Relaxed structures from a DFT study of ZnEt2 adsorbed on TiN(111), with a full layer of NH in the places of the next N

They can include metastable forms and reference structures, such as a clean host or a free molecule. Learned potentials proposed many of the starting structures, and made any amorphous part.

A slab (C4H29N76O19Ti76Zn), relaxed in vdW-DF2 with the first 76 atoms held:
205
Lattice="13.3432 0 0 -6.6716 11.5556 0 0 0 34.8432" pbc="T T F"
O 1.756 0.203 5.124
O 7.023 0.811 5.124
O 12.289 1.419 5.124
O 4.214 2.027 5.124
O 9.48 2.636 5.124
O 1.405 3.243 5.124
O 6.671 3.852 5.124
O -1.405 4.46 5.124
O 3.862 5.069 5.124
O 9.13 5.676 5.124
O 1.054 6.285 5.124
O 6.321 6.893 5.124
O -1.756 7.5 5.124
O 3.511 8.109 5.124
O -4.564 8.717 5.124
O 0.702 9.326 5.124
O 5.97 9.933 5.124
O -2.107 10.542 5.124
O 3.16 11.15 5.124
Ti 3.511 0.406 6.098
Ti 8.778 1.014 6.098
Ti 0.702 1.622 6.098
Ti 5.97 2.23 6.098
Ti 11.236 2.838 6.098
Ti 3.16 3.446 6.098
Ti 8.427 4.055 6.098
Ti 0.351 4.663 6.098
Ti 5.618 5.271 6.098
Ti -2.457 5.879 6.098
Ti 2.809 6.487 6.098
Ti 8.076 7.096 6.098
Ti 0 7.703 6.098
Ti 5.267 8.312 6.098
Ti -2.809 8.92 6.098
Ti 2.458 9.529 6.098
Ti -5.618 10.136 6.098
Ti -0.352 10.745 6.098
Ti 4.916 11.353 6.098
N 0 0 7.348
N 5.268 0.609 7.348
N 10.534 1.216 7.348
N 2.458 1.824 7.348
N 7.725 2.433 7.348
N -0.352 3.041 7.348
N 4.916 3.649 7.348
N 10.183 4.257 7.348
N 2.107 4.866 7.348
N 7.373 5.473 7.348
N -0.702 6.082 7.348
N 4.564 6.69 7.348
N -3.511 7.299 7.348
N 1.756 7.906 7.348
N 7.023 8.515 7.348
N -1.054 9.123 7.348
N 4.214 9.73 7.348
N -3.862 10.339 7.348
N 1.405 10.947 7.348
Ti 1.756 0.203 8.597
Ti 7.023 0.811 8.597
Ti 12.289 1.419 8.597
Ti 4.214 2.027 8.597
Ti 9.48 2.636 8.597
Ti 1.405 3.243 8.597
Ti 6.671 3.852 8.597
Ti -1.405 4.46 8.597
Ti 3.862 5.069 8.597
Ti 9.13 5.676 8.597
Ti 1.054 6.285 8.597
Ti 6.321 6.893 8.597
Ti -1.756 7.5 8.597
Ti 3.511 8.109 8.597
Ti -4.564 8.717 8.597
Ti 0.702 9.326 8.597
Ti 5.97 9.933 8.597
Ti -2.107 10.542 8.597
Ti 3.16 11.15 8.597
N 3.511 0.406 9.847
N 8.779 1.014 9.847
N 0.702 1.622 9.847
N 5.969 2.23 9.847
N 11.237 2.838 9.847
N 3.16 3.446 9.847
N 8.428 4.055 9.847
N 0.352 4.663 9.847
N 5.618 5.271 9.847
N -2.457 5.879 9.847
N 2.809 6.487 9.847
N 8.076 7.096 9.847
N 0 7.704 9.847
N 5.267 8.312 9.847
N -2.809 8.92 9.847
N 2.458 9.528 9.847
N -5.618 10.136 9.847
N -0.351 10.745 9.847
N 4.916 11.353 9.847
Ti 0.002 0 11.101
Ti 5.268 0.608 11.101
Ti 10.536 1.217 11.101
Ti 2.459 1.825 11.101
Ti 7.726 2.433 11.102
Ti -0.349 3.041 11.102
Ti 4.916 3.65 11.101
Ti 10.185 4.258 11.1
Ti 2.107 4.865 11.101
Ti 7.374 5.474 11.1
Ti -0.701 6.082 11.1
Ti 4.565 6.691 11.102
Ti -3.511 7.297 11.099
Ti 1.757 7.906 11.101
Ti 7.023 8.515 11.1
Ti -1.053 9.122 11.101
Ti 4.215 9.731 11.1
Ti -3.862 10.338 11.1
Ti 1.406 10.947 11.101
N 1.755 0.203 12.345
N 7.023 0.81 12.345
N 12.29 1.419 12.346
N 4.213 2.027 12.345
N 9.482 2.635 12.345
N 1.405 3.243 12.347
N 6.671 3.853 12.345
N -1.404 4.46 12.345
N 3.863 5.068 12.347
N 9.13 5.677 12.344
N 1.054 6.284 12.346
N 6.321 6.892 12.346
N -1.755 7.501 12.344
N 3.512 8.108 12.346
N -4.565 8.717 12.345
N 0.703 9.325 12.345
N 5.969 9.933 12.346
N -2.107 10.541 12.345
N 3.161 11.15 12.345
Ti 3.509 0.405 13.612
Ti 8.779 1.012 13.615
Ti 0.701 1.622 13.615
Ti 5.968 2.23 13.612
Ti 11.235 2.839 13.617
Ti 3.16 3.445 13.614
Ti 8.429 4.058 13.609
Ti 0.351 4.663 13.615
Ti 5.621 5.27 13.616
Ti -2.456 5.882 13.612
Ti 2.811 6.486 13.615
Ti 8.078 7.097 13.614
Ti 0.002 7.704 13.614
Ti 5.268 8.311 13.615
Ti -2.808 8.922 13.613
Ti 2.46 9.526 13.612
Ti -5.619 10.137 13.613
Ti -0.35 10.744 13.613
Ti 4.916 11.352 13.612
N 0 -0.001 14.694
N 5.267 0.609 14.689
N 10.533 1.216 14.696
N 2.458 1.823 14.695
N 7.726 2.431 14.684
N -0.352 3.041 14.695
N 4.918 3.647 14.696
N 10.183 4.259 14.691
N 2.108 4.864 14.695
N 7.376 5.472 14.695
N -0.702 6.082 14.694
N 4.566 6.689 14.695
N -3.51 7.298 14.694
N 1.756 7.906 14.694
N 7.024 8.514 14.694
N -1.053 9.122 14.693
N 4.214 9.73 14.694
N -3.863 10.338 14.692
N 1.407 10.947 14.694
H 5.253 0.59 15.707
H 10.547 1.208 15.716
H 2.456 1.821 15.715
H 7.733 2.459 15.7
H -0.351 3.041 15.715
H 4.912 3.655 15.716
H 10.185 4.274 15.71
H 2.108 4.865 15.714
H 7.384 5.477 15.715
H -0.703 6.083 15.714
H 4.569 6.688 15.715
H -3.507 7.299 15.714
H 1.757 7.905 15.714
H 7.027 8.513 15.714
H -1.057 9.109 15.712
H 4.216 9.729 15.713
H -3.867 10.325 15.711
H 1.42 10.927 15.713
H -6.669 11.552 15.714
H 9.329 2.851 17.342
H -0.233 10.494 17.303
H 6.906 3.729 17.402
H -2.671 11.312 17.413
Zn 6.679 1.31 18.193
C 7.346 3.19 18.248
C 8.891 3.323 18.226
H 9.204 4.374 18.22
H -2.467 9.752 18.204
C -2.177 10.809 18.249
C -0.637 10.978 18.198
H 9.347 2.854 19.103
H -0.178 10.476 19.056
H 6.944 3.656 19.154
H -2.597 11.221 19.17
